Relaxed structures from a DFT study of gaseous SiF2(NEtMe); name: (ethylmethylamido)difluorosilicon

They can include metastable forms and fragments. An ion may have rearranged or come apart. Learned potentials proposed many of the starting structures.

The neutral form of SiF2(NEtMe) (3 C, 2 F, 8 H, 1 N and 1 Si atoms, doublet), relaxed in ωB97X-D3(BJ):
15
pbc="F F F"
Si 1.929 -0.152 -1.07
F 1.737 -0.664 -2.579
F 2.245 1.421 -1.114
C -1.103 1.251 0.822
C 0.158 0.402 0.958
N 0.455 -0.369 -0.249
C -0.386 -1.534 -0.481
H -1.995 0.63 0.642
H -1.279 1.826 1.745
H -1.001 1.957 -0.016
H 1.015 1.059 1.172
H 0.066 -0.286 1.819
H -0.366 -2.226 0.381
H -1.432 -1.236 -0.658
H -0.043 -2.079 -1.371

The cation of SiF2(NEtMe) (3 C, 2 F, 8 H, 1 N and 1 Si atoms, charge +1, singlet), relaxed in ωB97X-D3(BJ):
15
pbc="F F F"
Si 1.802 -1.029 0.115
F 1.644 -2.463 0.66
F 3.193 -0.714 -0.473
C -1.815 -0.367 -0.33
C -0.732 -0.288 0.733
N 0.608 0.056 0.162
C 0.772 1.429 -0.365
H -2.765 -0.651 0.146
H -1.576 -1.128 -1.089
H -1.975 0.598 -0.833
H -0.638 -1.247 1.266
H -0.953 0.482 1.488
H 1.807 1.597 -0.692
H 0.1 1.582 -1.22
H 0.529 2.145 0.433

The anion of SiF2(NEtMe) (3 C, 2 F, 8 H, 1 N and 1 Si atoms, charge -1, singlet), relaxed in ωB97X-D3(BJ):
15
pbc="F F F"
Si 0.691 -0.72 -2.059
F 0.026 0.548 -2.959
F 2.091 0.149 -1.66
C 0.571 1.032 1.302
C -0.339 0.825 0.083
N -0.214 -0.471 -0.539
C -0.809 -1.562 0.177
H 1.622 0.906 0.998
H 0.444 2.043 1.731
H 0.355 0.3 2.099
H -1.396 1.008 0.385
H -0.097 1.59 -0.673
H -0.356 -1.749 1.176
H -1.9 -1.411 0.348
H -0.688 -2.488 -0.411

The neutral form of SiF(NEtMe) (3 C, 1 F, 8 H, 1 N and 1 Si atoms, singlet), relaxed in ωB97X-D3(BJ):
14
pbc="F F F"
Si 0.198 1.739 -1.614
F -0.773 1.361 -2.869
C 0.024 0.143 1.783
C 0.89 0.234 0.529
N 0.127 0.291 -0.717
C -0.602 -0.921 -1.057
H 0.656 0.15 2.685
H -0.668 0.998 1.838
H -0.573 -0.782 1.804
H 1.59 -0.622 0.487
H 1.513 1.144 0.583
H -1.054 -0.816 -2.051
H 0.079 -1.79 -1.069
H -1.407 -1.129 -0.333

The cation of SiF(NEtMe) (3 C, 1 F, 8 H, 1 N and 1 Si atoms, charge +1, doublet), relaxed in ωB97X-D3(BJ):
14
pbc="F F F"
Si -0.299 1.423 -1.961
F -0.656 0.047 -2.669
C -1.097 -1.195 0.424
C 0.309 -0.837 -0.106
N 0.373 0.582 -0.371
C 0.911 1.438 0.651
H -1.876 -0.973 -0.319
H -1.318 -0.661 1.36
H -1.115 -2.276 0.627
H 0.487 -1.372 -1.051
H 1.081 -1.105 0.631
H 0.778 2.498 0.393
H 0.432 1.212 1.62
H 1.99 1.217 0.77

The anion of SiF(NEtMe) (3 C, 1 F, 8 H, 1 N and 1 Si atoms, charge -1, doublet), relaxed in ωB97X-D3(BJ):
14
pbc="F F F"
Si 0.157 1.531 -1.865
F -1.293 2.113 -1.155
C -0.107 0.361 1.554
C 0.941 0.124 0.455
N 0.418 0.035 -0.891
C -0.377 -1.146 -1.132
H 0.374 0.465 2.544
H -0.676 1.277 1.334
H -0.825 -0.474 1.618
H 1.514 -0.8 0.701
H 1.663 0.959 0.476
H -0.638 -1.196 -2.202
H 0.184 -2.072 -0.872
H -1.335 -1.178 -0.566
